Relaxed structures from a DFT study of an adlayer of CH3C on Si-terminated NiSi2(111)

They can include metastable forms and reference structures, such as a clean host or a free molecule. Learned potentials proposed many of the starting structures, and made any amorphous part.

A slab (C10H15Ni36Si72), relaxed in rev-vdW-DF2 with the first 54 atoms held:
133
Lattice="11.5344 0 0 -5.7672 9.9891 0 0 0 27.5" pbc="T T F"
Si 0 2.22 6
Si 3.845 2.22 6
Si 7.69 2.22 6
Si -1.922 5.55 6
Si 1.922 5.55 6
Si 5.767 5.55 6
Si -3.845 8.879 6
Si 0 8.879 6
Si 3.845 8.879 6
Ni 1.922 1.11 6.785
Ni 5.767 1.11 6.785
Ni 9.612 1.11 6.785
Ni 0 4.44 6.785
Ni 3.845 4.44 6.785
Ni 7.69 4.44 6.785
Ni -1.922 7.769 6.785
Ni 1.922 7.769 6.785
Ni 5.767 7.769 6.785
Si 0 0 7.57
Si 3.845 0 7.57
Si 7.69 0 7.57
Si -1.922 3.33 7.57
Si 1.922 3.33 7.57
Si 5.767 3.33 7.57
Si -3.845 6.659 7.57
Si 0 6.659 7.57
Si 3.845 6.659 7.57
Si 1.922 1.11 9.139
Si 5.767 1.11 9.139
Si 9.612 1.11 9.139
Si 0 4.44 9.139
Si 3.845 4.44 9.139
Si 7.69 4.44 9.139
Si -1.922 7.769 9.139
Si 1.922 7.769 9.139
Si 5.767 7.769 9.139
Ni 0 0 9.924
Ni 3.845 0 9.924
Ni 7.69 0 9.924
Ni -1.922 3.33 9.924
Ni 1.922 3.33 9.924
Ni 5.767 3.33 9.924
Ni -3.845 6.659 9.924
Ni 0 6.659 9.924
Ni 3.845 6.659 9.924
Si 0 2.22 10.709
Si 3.845 2.22 10.709
Si 7.69 2.22 10.709
Si -1.922 5.55 10.709
Si 1.922 5.55 10.709
Si 5.767 5.55 10.709
Si -3.845 8.879 10.709
Si 0 8.879 10.709
Si 3.845 8.879 10.709
Si -1.909 3.337 12.297
Si 1.93 3.325 12.28
Si 5.799 3.282 12.27
Si -3.791 6.606 12.276
Si 3.876 6.644 12.278
Si 0.016 6.673 12.309
Si -1.873 9.938 12.272
Si -5.736 9.964 12.276
Si 1.948 9.986 12.277
Ni 0.003 2.199 13.028
Ni 3.859 2.168 13.003
Ni 5.81 5.494 13.025
Ni 1.946 5.558 13.032
Ni -3.799 8.815 13.014
Ni 3.874 8.867 13.034
Ni 7.71 2.213 13.09
Ni -1.885 5.541 13.138
Ni 0.05 8.899 13.143
Si 1.935 1.067 13.769
Si 3.872 4.4 13.768
Si 5.798 7.722 13.817
Si 9.616 1.093 13.87
Si 0.038 4.433 13.886
Si 7.737 4.435 13.939
Si 1.963 7.768 13.93
Si 5.793 1.138 13.977
Si -1.847 7.751 13.995
Si 3.838 2.144 15.327
Si -3.799 8.831 15.316
Si 0.011 2.254 15.389
Si 5.819 5.477 15.376
Si 1.977 5.584 15.407
Si 3.896 8.903 15.394
Si 7.716 2.248 15.514
Si 0.107 8.949 15.591
Si -1.875 5.579 15.687
Ni 1.847 1.012 16.014
Ni 3.774 4.298 16
Ni 5.739 7.664 16.062
Ni 9.656 1.086 16.182
Ni 0.077 4.431 16.218
Ni 5.748 1.269 16.347
Ni 7.762 4.479 16.257
Ni -1.687 7.752 16.316
Ni 2.106 7.764 16.276
Si 5.785 9.907 16.848
Si -1.826 3.232 16.918
Si 1.971 3.214 16.878
Si 7.721 0.041 17.007
Si 4.043 6.416 16.962
Si 0.254 6.608 16.979
Si 5.732 3.686 17.167
Si 3.705 0.633 17.4
C -3.03 6.137 17.352
Si -3.663 7.89 17.589
C 4.415 4.84 17.942
C 2.323 1.755 17.973
C 6.145 8.472 17.966
C -2.101 8.859 18.05
H -1.678 5.006 18.725
C -2.596 5.624 18.734
H 0.465 1.719 19.14
H 8.133 4.989 19.139
H -0.215 9.215 19.091
C 1.538 1.471 19.236
H 4.327 8.362 19.172
C 3.735 4.538 19.263
H 2.685 4.881 19.294
C 5.409 8.158 19.253
C -1.175 8.692 19.253
H 1.616 0.416 19.544
H 3.746 3.465 19.503
H -2.439 6.438 19.462
H 5.527 7.102 19.548
H -0.919 7.646 19.478
H 1.932 2.086 20.065
H 4.266 5.063 20.077
H 5.79 8.777 20.086
H -1.625 9.127 20.166

A slab (C10H15Ni36Si72), relaxed in rev-vdW-DF2 with the first 54 atoms held:
133
Lattice="11.5344 0 0 -5.7672 9.9891 0 0 0 27.5" pbc="T T F"
Si 0 2.22 6
Si 3.845 2.22 6
Si 7.69 2.22 6
Si -1.922 5.55 6
Si 1.922 5.55 6
Si 5.767 5.55 6
Si -3.845 8.879 6
Si 0 8.879 6
Si 3.845 8.879 6
Ni 1.922 1.11 6.785
Ni 5.767 1.11 6.785
Ni 9.612 1.11 6.785
Ni 0 4.44 6.785
Ni 3.845 4.44 6.785
Ni 7.69 4.44 6.785
Ni -1.922 7.769 6.785
Ni 1.922 7.769 6.785
Ni 5.767 7.769 6.785
Si 0 0 7.57
Si 3.845 0 7.57
Si 7.69 0 7.57
Si -1.922 3.33 7.57
Si 1.922 3.33 7.57
Si 5.767 3.33 7.57
Si -3.845 6.659 7.57
Si 0 6.659 7.57
Si 3.845 6.659 7.57
Si 1.922 1.11 9.139
Si 5.767 1.11 9.139
Si 9.612 1.11 9.139
Si 0 4.44 9.139
Si 3.845 4.44 9.139
Si 7.69 4.44 9.139
Si -1.922 7.769 9.139
Si 1.922 7.769 9.139
Si 5.767 7.769 9.139
Ni 0 0 9.924
Ni 3.845 0 9.924
Ni 7.69 0 9.924
Ni -1.922 3.33 9.924
Ni 1.922 3.33 9.924
Ni 5.767 3.33 9.924
Ni -3.845 6.659 9.924
Ni 0 6.659 9.924
Ni 3.845 6.659 9.924
Si 0 2.22 10.709
Si 3.845 2.22 10.709
Si 7.69 2.22 10.709
Si -1.922 5.55 10.709
Si 1.922 5.55 10.709
Si 5.767 5.55 10.709
Si -3.845 8.879 10.709
Si 0 8.879 10.709
Si 3.845 8.879 10.709
Si -1.896 3.302 12.277
Si 1.942 3.321 12.286
Si 5.824 3.294 12.277
Si 0.033 6.632 12.267
Si -3.831 6.651 12.266
Si 3.866 6.651 12.294
Si 1.979 9.946 12.283
Si -1.883 9.982 12.269
Si 5.765 9.987 12.289
Ni 3.897 2.21 13.021
Ni -1.911 5.539 13.046
Ni 5.796 5.519 13.031
Ni 0.047 8.848 13.024
Ni -3.826 8.888 13.013
Ni 0.012 2.215 13.079
Ni 7.751 2.156 13.077
Ni 1.945 5.546 13.079
Ni 3.883 8.852 13.138
Si 1.956 1.131 13.832
Si 7.715 4.37 13.831
Si -1.908 7.769 13.821
Si 5.811 1.076 13.9
Si 0.015 4.428 13.885
Si 3.866 4.422 13.855
Si 5.816 7.736 13.883
Si 9.66 1.066 13.986
Si 1.966 7.753 13.995
Si 0.018 8.815 15.339
Si -3.819 8.902 15.329
Si 3.918 2.219 15.383
Si 5.821 5.49 15.382
Si -1.938 5.552 15.357
Si 7.778 2.1 15.521
Si -0.019 2.205 15.508
Si 1.924 5.528 15.479
Si 3.89 8.799 15.642
Ni 2.015 1.232 16.095
Ni 7.744 4.373 16.109
Ni -1.948 7.864 16.105
Ni 5.785 1.11 16.173
Ni 3.903 4.404 16.157
Ni -0.063 4.46 16.2
Ni 5.912 7.69 16.209
Ni 9.68 0.971 16.344
Ni 2.087 7.634 16.322
Si 5.837 3.311 16.837
Si 1.932 3.416 16.874
Si 4.049 6.542 16.94
Si 9.623 3.252 16.99
Si -3.709 6.503 17.002
Si -5.404 9.867 17.022
Si -0.564 6.452 17.341
Si -2.187 9.813 17.309
C 2.765 9.575 17.381
Si 0.902 9.228 17.6
C 1.907 0.351 18.011
C 5.229 0.368 18.042
C -2.226 6.947 18.045
C 0.914 7.381 18.023
H 4.438 8.93 18.704
C 3.452 9.436 18.746
H 1.575 5.574 19.052
H 9.398 0.454 19.159
C 1.505 6.663 19.236
C 1.729 1.113 19.317
C 5.306 1.204 19.319
H 0.808 1.72 19.321
H 4.664 2.099 19.281
C -2.317 7.565 19.425
H 6.332 1.564 19.506
H 2.565 1.791 19.544
H 2.517 6.997 19.505
H 2.837 8.894 19.484
H -3.206 8.202 19.556
H -1.423 8.162 19.681
H 0.864 6.794 20.129
H 1.65 0.399 20.157
H 4.996 0.615 20.201
H -2.385 6.751 20.169

A slab (C10H15Ni36Si72), relaxed in rev-vdW-DF2 with the first 54 atoms held:
133
Lattice="11.5344 0 0 -5.7672 9.9891 0 0 0 27.5" pbc="T T F"
Si 0 2.22 6
Si 3.845 2.22 6
Si 7.69 2.22 6
Si -1.922 5.55 6
Si 1.922 5.55 6
Si 5.767 5.55 6
Si -3.845 8.879 6
Si 0 8.879 6
Si 3.845 8.879 6
Ni 1.922 1.11 6.785
Ni 5.767 1.11 6.785
Ni 9.612 1.11 6.785
Ni 0 4.44 6.785
Ni 3.845 4.44 6.785
Ni 7.69 4.44 6.785
Ni -1.922 7.769 6.785
Ni 1.922 7.769 6.785
Ni 5.767 7.769 6.785
Si 0 0 7.57
Si 3.845 0 7.57
Si 7.69 0 7.57
Si -1.922 3.33 7.57
Si 1.922 3.33 7.57
Si 5.767 3.33 7.57
Si -3.845 6.659 7.57
Si 0 6.659 7.57
Si 3.845 6.659 7.57
Si 1.922 1.11 9.139
Si 5.767 1.11 9.139
Si 9.612 1.11 9.139
Si 0 4.44 9.139
Si 3.845 4.44 9.139
Si 7.69 4.44 9.139
Si -1.922 7.769 9.139
Si 1.922 7.769 9.139
Si 5.767 7.769 9.139
Ni 0 0 9.924
Ni 3.845 0 9.924
Ni 7.69 0 9.924
Ni -1.922 3.33 9.924
Ni 1.922 3.33 9.924
Ni 5.767 3.33 9.924
Ni -3.845 6.659 9.924
Ni 0 6.659 9.924
Ni 3.845 6.659 9.924
Si 0 2.22 10.709
Si 3.845 2.22 10.709
Si 7.69 2.22 10.709
Si -1.922 5.55 10.709
Si 1.922 5.55 10.709
Si 5.767 5.55 10.709
Si -3.845 8.879 10.709
Si 0 8.879 10.709
Si 3.845 8.879 10.709
Si 7.736 0.021 12.292
Si -1.91 3.324 12.288
Si 1.923 3.314 12.28
Si 5.792 3.273 12.272
Si 3.839 6.639 12.283
Si 7.697 6.61 12.261
Si 0.019 6.693 12.288
Si -5.752 9.976 12.285
Si -1.878 9.954 12.274
Ni 0.003 2.212 13.05
Ni 3.855 2.16 13.012
Ni 5.77 5.488 13.011
Ni -1.897 5.551 13.046
Ni -3.824 8.819 13.001
Ni 7.719 2.24 13.119
Ni 1.89 5.541 13.056
Ni 0.069 8.93 13.134
Ni 3.88 8.859 13.059
Si 1.914 1.059 13.8
Si 3.827 4.385 13.763
Si 5.795 7.705 13.84
Si 9.619 1.107 13.927
Si -0.009 4.412 13.945
Si -1.862 7.812 13.884
Si 1.957 7.765 13.938
Si 5.829 1.175 14.023
Si 7.708 4.447 13.968
Si 3.821 2.111 15.343
Si 5.71 5.447 15.336
Si -1.907 5.658 15.335
Si -3.82 8.779 15.328
Si 1.903 5.577 15.442
Si 3.894 8.846 15.431
Si -0.044 2.248 15.491
Si 0.116 9.006 15.573
Si 7.811 2.311 15.668
Ni 1.862 0.95 16.029
Ni 3.692 4.281 15.994
Ni 5.759 7.584 16.106
Ni 9.684 0.987 16.201
Ni -1.808 7.845 16.18
Ni 0.019 4.453 16.299
Ni 7.657 4.619 16.31
Ni 2.053 7.763 16.287
Ni 5.739 1.284 16.392
Si 1.931 3.151 16.896
Si 0.116 6.696 16.92
Si 5.854 9.82 16.894
Si 7.729 0.057 17.045
Si 3.993 6.391 16.981
Si 5.67 3.644 17.113
Si 3.706 0.538 17.424
Si -1.955 4.664 17.57
Si -3.563 7.595 17.775
C 4.367 4.789 17.927
C 2.304 1.672 17.977
C 6.24 8.345 17.974
C -2.083 8.736 18.061
C 8.192 5.75 18.182
H -0.091 8.831 19
H 0.442 1.635 19.141
H 4.393 8.488 19.126
C 1.518 1.396 19.242
C 3.697 4.469 19.249
C 5.428 8.116 19.242
C -1.115 8.465 19.206
H 2.644 4.804 19.287
H -1.04 7.387 19.442
H 3.716 3.392 19.477
H 6.473 5.328 19.478
C 7.571 5.26 19.494
H 5.367 7.056 19.53
H 1.603 0.345 19.562
H 7.82 4.204 19.704
H 1.904 2.023 20.065
H 4.222 4.987 20.072
H 5.868 8.661 20.098
H -1.457 8.98 20.123
H 7.93 5.859 20.351

A slab (C12H18Ni36Si72), relaxed in rev-vdW-DF2 with the first 54 atoms held:
138
Lattice="11.5344 0 0 -5.7672 9.9891 0 0 0 27.5" pbc="T T F"
Si 0 2.22 6
Si 3.845 2.22 6
Si 7.69 2.22 6
Si -1.922 5.55 6
Si 1.922 5.55 6
Si 5.767 5.55 6
Si -3.845 8.879 6
Si 0 8.879 6
Si 3.845 8.879 6
Ni 1.922 1.11 6.785
Ni 5.767 1.11 6.785
Ni 9.612 1.11 6.785
Ni 0 4.44 6.785
Ni 3.845 4.44 6.785
Ni 7.69 4.44 6.785
Ni -1.922 7.769 6.785
Ni 1.922 7.769 6.785
Ni 5.767 7.769 6.785
Si 0 0 7.57
Si 3.845 0 7.57
Si 7.69 0 7.57
Si -1.922 3.33 7.57
Si 1.922 3.33 7.57
Si 5.767 3.33 7.57
Si -3.845 6.659 7.57
Si 0 6.659 7.57
Si 3.845 6.659 7.57
Si 1.922 1.11 9.139
Si 5.767 1.11 9.139
Si 9.612 1.11 9.139
Si 0 4.44 9.139
Si 3.845 4.44 9.139
Si 7.69 4.44 9.139
Si -1.922 7.769 9.139
Si 1.922 7.769 9.139
Si 5.767 7.769 9.139
Ni 0 0 9.924
Ni 3.845 0 9.924
Ni 7.69 0 9.924
Ni -1.922 3.33 9.924
Ni 1.922 3.33 9.924
Ni 5.767 3.33 9.924
Ni -3.845 6.659 9.924
Ni 0 6.659 9.924
Ni 3.845 6.659 9.924
Si 0 2.22 10.709
Si 3.845 2.22 10.709
Si 7.69 2.22 10.709
Si -1.922 5.55 10.709
Si 1.922 5.55 10.709
Si 5.767 5.55 10.709
Si -3.845 8.879 10.709
Si 0 8.879 10.709
Si 3.845 8.879 10.709
Si -1.895 3.322 12.272
Si 1.959 3.329 12.275
Si 5.79 3.294 12.276
Si -3.821 6.663 12.273
Si 0.016 6.674 12.278
Si 3.867 6.688 12.267
Si -1.879 9.945 12.307
Si -5.719 9.969 12.284
Si 1.942 9.952 12.297
Ni 0.04 2.219 13.028
Ni 3.869 2.194 13.048
Ni 7.726 2.193 13.03
Ni 5.774 5.54 12.996
Ni -1.907 5.553 13.034
Ni 1.944 5.579 13.018
Ni -3.799 8.839 13.109
Ni 0.04 8.84 13.125
Ni 3.89 8.889 13.087
Si 3.868 4.434 13.803
Si 7.698 4.434 13.786
Si 0.02 4.457 13.834
Si 1.951 1.066 13.868
Si 5.807 1.06 13.879
Si 9.661 1.115 13.875
Si 5.805 7.747 13.937
Si -1.85 7.746 14.014
Si 1.97 7.792 14.004
Si 1.978 5.523 15.325
Si 5.759 5.532 15.323
Si 3.941 2.109 15.402
Si 0.104 2.201 15.376
Si 7.743 2.155 15.391
Si -1.928 5.519 15.393
Si -3.755 8.793 15.543
Si 3.958 8.932 15.485
Si 0.08 8.712 15.843
Ni 7.589 4.362 16.023
Ni 3.815 4.347 16.051
Ni -0.028 4.407 16.085
Ni 5.83 1.02 16.203
Ni 1.984 1.095 16.186
Ni 9.721 1.232 16.199
Ni 5.812 7.746 16.243
Ni 2.166 7.844 16.32
Ni -1.875 7.624 16.36
Si 5.767 3.279 16.847
Si 0.049 0.025 16.939
Si 1.945 3.322 16.852
Si -1.941 3.478 16.915
Si 7.842 0.155 16.983
Si -1.933 9.986 16.962
Si -3.508 6.188 17.416
C 0.127 7.52 17.455
Si 1.404 6.137 17.668
Si 4.72 6.122 17.743
C 4.681 4.258 17.974
C 0.921 4.369 17.975
C 8.432 4.443 18.003
C 3.057 6.987 18.121
C 6.41 6.983 18.061
C -0.145 8.155 18.831
H -0.181 9.26 18.827
H 3.994 8.779 18.949
H 3.675 2.632 19.048
H -3.937 8.51 19.086
H 7.563 2.791 19.164
H -0.145 2.894 19.175
C 4.037 3.665 19.212
H -1.128 7.805 19.187
C 3.233 8.029 19.228
C 0.247 3.924 19.257
C 7.821 3.862 19.261
C 6.712 7.872 19.27
H 2.322 8.601 19.443
H -0.599 4.579 19.524
H 5.89 8.548 19.546
H 3.185 4.266 19.566
H 6.912 4.403 19.568
H 0.586 7.845 19.596
H 4.771 3.616 20.036
H 0.954 3.933 20.106
H 8.549 3.938 20.089
H 6.943 7.254 20.159
H 3.567 7.566 20.176

A slab (C12H18Ni36Si72), relaxed in rev-vdW-DF2 with the first 54 atoms held:
138
Lattice="11.5344 0 0 -5.7672 9.9891 0 0 0 27.5" pbc="T T F"
Si 0 2.22 6
Si 3.845 2.22 6
Si 7.69 2.22 6
Si -1.922 5.55 6
Si 1.922 5.55 6
Si 5.767 5.55 6
Si -3.845 8.879 6
Si 0 8.879 6
Si 3.845 8.879 6
Ni 1.922 1.11 6.785
Ni 5.767 1.11 6.785
Ni 9.612 1.11 6.785
Ni 0 4.44 6.785
Ni 3.845 4.44 6.785
Ni 7.69 4.44 6.785
Ni -1.922 7.769 6.785
Ni 1.922 7.769 6.785
Ni 5.767 7.769 6.785
Si 0 0 7.57
Si 3.845 0 7.57
Si 7.69 0 7.57
Si -1.922 3.33 7.57
Si 1.922 3.33 7.57
Si 5.767 3.33 7.57
Si -3.845 6.659 7.57
Si 0 6.659 7.57
Si 3.845 6.659 7.57
Si 1.922 1.11 9.139
Si 5.767 1.11 9.139
Si 9.612 1.11 9.139
Si 0 4.44 9.139
Si 3.845 4.44 9.139
Si 7.69 4.44 9.139
Si -1.922 7.769 9.139
Si 1.922 7.769 9.139
Si 5.767 7.769 9.139
Ni 0 0 9.924
Ni 3.845 0 9.924
Ni 7.69 0 9.924
Ni -1.922 3.33 9.924
Ni 1.922 3.33 9.924
Ni 5.767 3.33 9.924
Ni -3.845 6.659 9.924
Ni 0 6.659 9.924
Ni 3.845 6.659 9.924
Si 0 2.22 10.709
Si 3.845 2.22 10.709
Si 7.69 2.22 10.709
Si -1.922 5.55 10.709
Si 1.922 5.55 10.709
Si 5.767 5.55 10.709
Si -3.845 8.879 10.709
Si 0 8.879 10.709
Si 3.845 8.879 10.709
Si -1.903 3.347 12.291
Si 1.927 3.349 12.293
Si 5.825 3.307 12.292
Si 3.839 6.622 12.288
Si 7.697 6.626 12.29
Si -0.012 6.652 12.28
Si -1.885 9.93 12.294
Si -5.745 9.986 12.285
Si 1.961 9.978 12.277
Ni 0.032 2.234 13.03
Ni 3.876 2.184 13.005
Ni 5.768 5.501 13.036
Ni -1.933 5.555 13.014
Ni 3.871 8.84 13.029
Ni -3.832 8.856 13.019
Ni 7.733 2.213 13.084
Ni 1.88 5.566 13.103
Ni 0.061 8.868 13.052
Si 1.951 1.097 13.822
Si 9.665 1.084 13.832
Si 3.818 4.407 13.811
Si 5.797 1.097 13.904
Si 5.802 7.713 13.861
Si -0.113 4.482 14.002
Si 7.751 4.503 14.037
Si -1.874 7.714 13.957
Si 1.954 7.777 13.968
Si -3.806 8.862 15.348
Si 3.904 2.174 15.352
Si 7.725 2.222 15.419
Si 0.051 2.295 15.397
Si 5.699 5.454 15.396
Si 0.105 8.887 15.442
Si 3.905 8.855 15.394
Si 1.791 5.54 15.495
Ni 9.866 0.996 16.096
Ni 1.996 1.108 16.119
Ni 3.622 4.321 16.056
Ni 5.759 7.654 16.128
Ni 5.865 1.07 16.224
Ni -1.836 7.982 16.243
Ni 2.07 7.812 16.341
Ni -0.193 4.446 16.383
Ni 7.468 4.366 16.377
Si -2.142 5.671 16.727
Si 1.764 3.251 16.92
Si -5.564 9.9 16.897
Si 3.975 6.474 16.986
Si 0.121 6.723 16.972
Si 7.87 0.259 17.091
Si 9.385 3.058 17.052
Si 5.399 3.604 17.368
Si 3.795 0.634 17.508
Si -3.569 7.773 17.836
C 9.089 1.432 17.989
C 4.202 4.929 18.018
C 6.226 8.442 18.001
C 5.147 1.827 18.061
C -3.303 5.923 18.107
C -2.078 8.87 18.192
H -0.073 8.667 19.091
H 2.395 5.18 19.243
H 4.406 8.176 19.193
C 3.395 4.712 19.283
C 5.5 8.058 19.279
C -1.132 8.447 19.309
C 9.698 1.185 19.354
H -0.786 1.52 19.419
C 5.89 1.663 19.39
H 6.846 2.213 19.386
C 8.025 5.237 19.438
H 3.256 3.642 19.515
H 8.507 4.245 19.465
H 5.682 7.003 19.543
H -1.199 7.363 19.509
H 6.127 0.62 19.644
H 9.659 0.13 19.653
H 6.957 5.085 19.675
H 9.134 1.751 20.119
H 3.928 5.17 20.137
H 5.835 8.677 20.13
H 5.283 2.075 20.217
H -1.39 8.967 20.25
H -3.078 5.833 20.264

A slab (C12H18Ni36Si72), relaxed in rev-vdW-DF2 with the first 54 atoms held:
138
Lattice="11.5344 0 0 -5.7672 9.9891 0 0 0 27.5" pbc="T T F"
Si 0 2.22 6
Si 3.845 2.22 6
Si 7.69 2.22 6
Si -1.922 5.55 6
Si 1.922 5.55 6
Si 5.767 5.55 6
Si -3.845 8.879 6
Si 0 8.879 6
Si 3.845 8.879 6
Ni 1.922 1.11 6.785
Ni 5.767 1.11 6.785
Ni 9.612 1.11 6.785
Ni 0 4.44 6.785
Ni 3.845 4.44 6.785
Ni 7.69 4.44 6.785
Ni -1.922 7.769 6.785
Ni 1.922 7.769 6.785
Ni 5.767 7.769 6.785
Si 0 0 7.57
Si 3.845 0 7.57
Si 7.69 0 7.57
Si -1.922 3.33 7.57
Si 1.922 3.33 7.57
Si 5.767 3.33 7.57
Si -3.845 6.659 7.57
Si 0 6.659 7.57
Si 3.845 6.659 7.57
Si 1.922 1.11 9.139
Si 5.767 1.11 9.139
Si 9.612 1.11 9.139
Si 0 4.44 9.139
Si 3.845 4.44 9.139
Si 7.69 4.44 9.139
Si -1.922 7.769 9.139
Si 1.922 7.769 9.139
Si 5.767 7.769 9.139
Ni 0 0 9.924
Ni 3.845 0 9.924
Ni 7.69 0 9.924
Ni -1.922 3.33 9.924
Ni 1.922 3.33 9.924
Ni 5.767 3.33 9.924
Ni -3.845 6.659 9.924
Ni 0 6.659 9.924
Ni 3.845 6.659 9.924
Si 0 2.22 10.709
Si 3.845 2.22 10.709
Si 7.69 2.22 10.709
Si -1.922 5.55 10.709
Si 1.922 5.55 10.709
Si 5.767 5.55 10.709
Si -3.845 8.879 10.709
Si 0 8.879 10.709
Si 3.845 8.879 10.709
Si 0.018 0 12.29
Si -1.898 3.346 12.291
Si 1.919 3.35 12.286
Si 5.828 3.311 12.287
Si -3.826 6.628 12.288
Si -0.008 6.642 12.28
Si 3.853 6.617 12.287
Si -1.903 9.947 12.291
Si 1.952 9.972 12.276
Ni 0.038 2.244 13.048
Ni 3.865 2.216 13.021
Ni -1.917 5.549 13.029
Ni 5.787 5.496 13.033
Ni 3.868 8.835 13.034
Ni -3.832 8.856 13.02
Ni 0.024 8.86 13.03
Ni 7.74 2.208 13.07
Ni 1.896 5.553 13.103
Si 1.94 1.087 13.842
Si 5.785 1.093 13.837
Si 9.68 1.085 13.835
Si 3.847 4.429 13.835
Si 5.803 7.701 13.854
Si 1.927 7.78 13.907
Si 7.768 4.495 14.043
Si -1.89 7.697 13.988
Si -0.115 4.479 14.054
Si 3.855 2.175 15.347
Si 7.726 2.217 15.386
Si 0.056 2.3 15.447
Si 5.727 5.452 15.443
Si -3.825 8.804 15.352
Si 3.895 8.803 15.389
Si 0.031 8.876 15.407
Si 1.813 5.559 15.472
Ni 1.97 1.026 16.127
Ni 9.863 0.967 16.109
Ni 5.84 1.068 16.127
Ni 3.696 4.373 16.111
Ni 5.741 7.616 16.125
Ni 1.975 7.846 16.248
Ni -1.869 7.978 16.294
Ni 7.516 4.327 16.383
Ni -0.107 4.403 16.462
Si -2.109 5.613 16.774
Si 7.804 0.18 16.948
Si 3.826 6.546 16.855
Si -5.603 9.834 16.863
Si 1.918 3.274 17.038
Si 0.107 6.712 16.972
Si 9.348 2.965 17.148
Si 5.502 3.25 17.05
Si 3.633 0.69 17.824
Si -3.601 7.724 17.867
C 8.94 1.297 17.988
C 5.241 1.661 18.022
C 6.194 8.399 17.996
C 2.142 1.759 18.103
C -3.331 5.867 18.109
C -2.145 8.84 18.268
H 0.233 2.06 19.116
H -0.111 8.636 19.104
H 4.35 8.221 19.171
C 1.215 1.586 19.285
C 5.428 8.014 19.255
C -1.158 8.383 19.342
C 9.321 0.895 19.404
C 5.981 1.565 19.352
H 6.881 2.197 19.353
C 7.999 5.187 19.445
H 10.391 0.713 19.549
H 8.49 4.197 19.478
H 5.533 6.939 19.478
H -1.195 7.29 19.49
H 1.062 0.531 19.561
H 6.297 0.545 19.617
H 6.932 5.025 19.681
H 3.027 9.969 19.717
H 9.031 1.686 20.117
H 5.802 8.566 20.138
H 5.326 1.927 20.167
H 1.658 2.092 20.162
H -3.109 5.787 20.271
H -1.392 8.85 20.317

A slab (C12H18Ni36Si72), relaxed in rev-vdW-DF2 with the first 54 atoms held:
138
Lattice="11.5344 0 0 -5.7672 9.9891 0 0 0 27.5" pbc="T T F"
Si 0 2.22 6
Si 3.845 2.22 6
Si 7.69 2.22 6
Si -1.922 5.55 6
Si 1.922 5.55 6
Si 5.767 5.55 6
Si -3.845 8.879 6
Si 0 8.879 6
Si 3.845 8.879 6
Ni 1.922 1.11 6.785
Ni 5.767 1.11 6.785
Ni 9.612 1.11 6.785
Ni 0 4.44 6.785
Ni 3.845 4.44 6.785
Ni 7.69 4.44 6.785
Ni -1.922 7.769 6.785
Ni 1.922 7.769 6.785
Ni 5.767 7.769 6.785
Si 0 0 7.57
Si 3.845 0 7.57
Si 7.69 0 7.57
Si -1.922 3.33 7.57
Si 1.922 3.33 7.57
Si 5.767 3.33 7.57
Si -3.845 6.659 7.57
Si 0 6.659 7.57
Si 3.845 6.659 7.57
Si 1.922 1.11 9.139
Si 5.767 1.11 9.139
Si 9.612 1.11 9.139
Si 0 4.44 9.139
Si 3.845 4.44 9.139
Si 7.69 4.44 9.139
Si -1.922 7.769 9.139
Si 1.922 7.769 9.139
Si 5.767 7.769 9.139
Ni 0 0 9.924
Ni 3.845 0 9.924
Ni 7.69 0 9.924
Ni -1.922 3.33 9.924
Ni 1.922 3.33 9.924
Ni 5.767 3.33 9.924
Ni -3.845 6.659 9.924
Ni 0 6.659 9.924
Ni 3.845 6.659 9.924
Si 0 2.22 10.709
Si 3.845 2.22 10.709
Si 7.69 2.22 10.709
Si -1.922 5.55 10.709
Si 1.922 5.55 10.709
Si 5.767 5.55 10.709
Si -3.845 8.879 10.709
Si 0 8.879 10.709
Si 3.845 8.879 10.709
Si 3.894 -0.001 12.264
Si 1.94 3.325 12.285
Si 5.821 3.307 12.273
Si 9.626 3.283 12.276
Si 0.026 6.611 12.264
Si -3.826 6.66 12.267
Si 3.853 6.661 12.296
Si 1.958 9.926 12.288
Si 5.76 9.983 12.296
Ni 3.899 2.227 13.015
Ni -1.918 5.513 13.037
Ni 5.797 5.54 13.025
Ni -3.807 8.911 13.001
Ni 7.729 2.147 13.069
Ni 0.008 2.215 13.074
Ni 1.941 5.545 13.077
Ni 0.027 8.804 13.053
Ni 3.868 8.856 13.136
Si 1.963 1.151 13.828
Si 7.705 4.359 13.824
Si 5.795 1.057 13.893
Si 0.01 4.431 13.89
Si 3.873 4.44 13.858
Si -1.949 7.722 13.868
Si 5.828 7.77 13.879
Si 9.642 1.067 13.966
Si 1.99 7.723 14.115
Si 5.864 5.517 15.341
Si -0.069 8.759 15.34
Si -3.781 8.963 15.308
Si 3.932 2.245 15.373
Si -1.951 5.498 15.361
Si 7.732 2.086 15.508
Si -0.028 2.182 15.495
Si 1.899 5.492 15.481
Si 3.909 8.764 15.678
Ni 2.037 1.262 16.089
Ni 7.719 4.361 16.112
Ni 5.743 1.06 16.166
Ni -0.067 4.406 16.201
Ni 3.938 4.427 16.155
Ni -2.054 7.762 16.18
Ni 5.991 7.793 16.173
Ni 9.636 0.962 16.297
Ni 2.293 7.48 16.492
Si 5.822 3.264 16.881
Si 1.972 3.425 16.872
Si 9.598 3.237 16.974
Si -5.419 9.942 16.975
Si 4.379 6.426 17.164
C 2.714 9.503 17.33
Si -2.237 9.76 17.336
Si 7.627 6.225 17.403
Si -0.611 6.353 17.373
Si 0.848 9.126 17.538
C 5.204 0.297 18.032
C 1.876 0.379 18.007
C 0.893 7.297 18.021
C -2.273 6.835 18.111
C 5.981 6.825 18.086
H 4.414 9.303 18.738
C 3.343 9.567 18.727
H 9.048 0.611 19.111
H 1.569 5.564 19.157
C 5.3 1.095 19.331
C 1.719 1.169 19.3
H 0.791 1.766 19.309
H 4.666 1.995 19.329
C 1.429 6.653 19.302
H 6.332 1.442 19.515
H 2.552 1.862 19.49
C 5.95 7.428 19.488
C -2.202 7.531 19.466
H 6.411 8.427 19.542
H 2.83 8.918 19.459
H 2.407 7.051 19.612
H -1.227 8.023 19.621
H -2.983 8.293 19.611
H 4.927 7.512 19.883
H 1.667 0.48 20.163
H 4.998 0.482 20.201
H 0.738 6.776 20.158
H 6.503 6.781 20.189
H -2.322 6.784 20.27
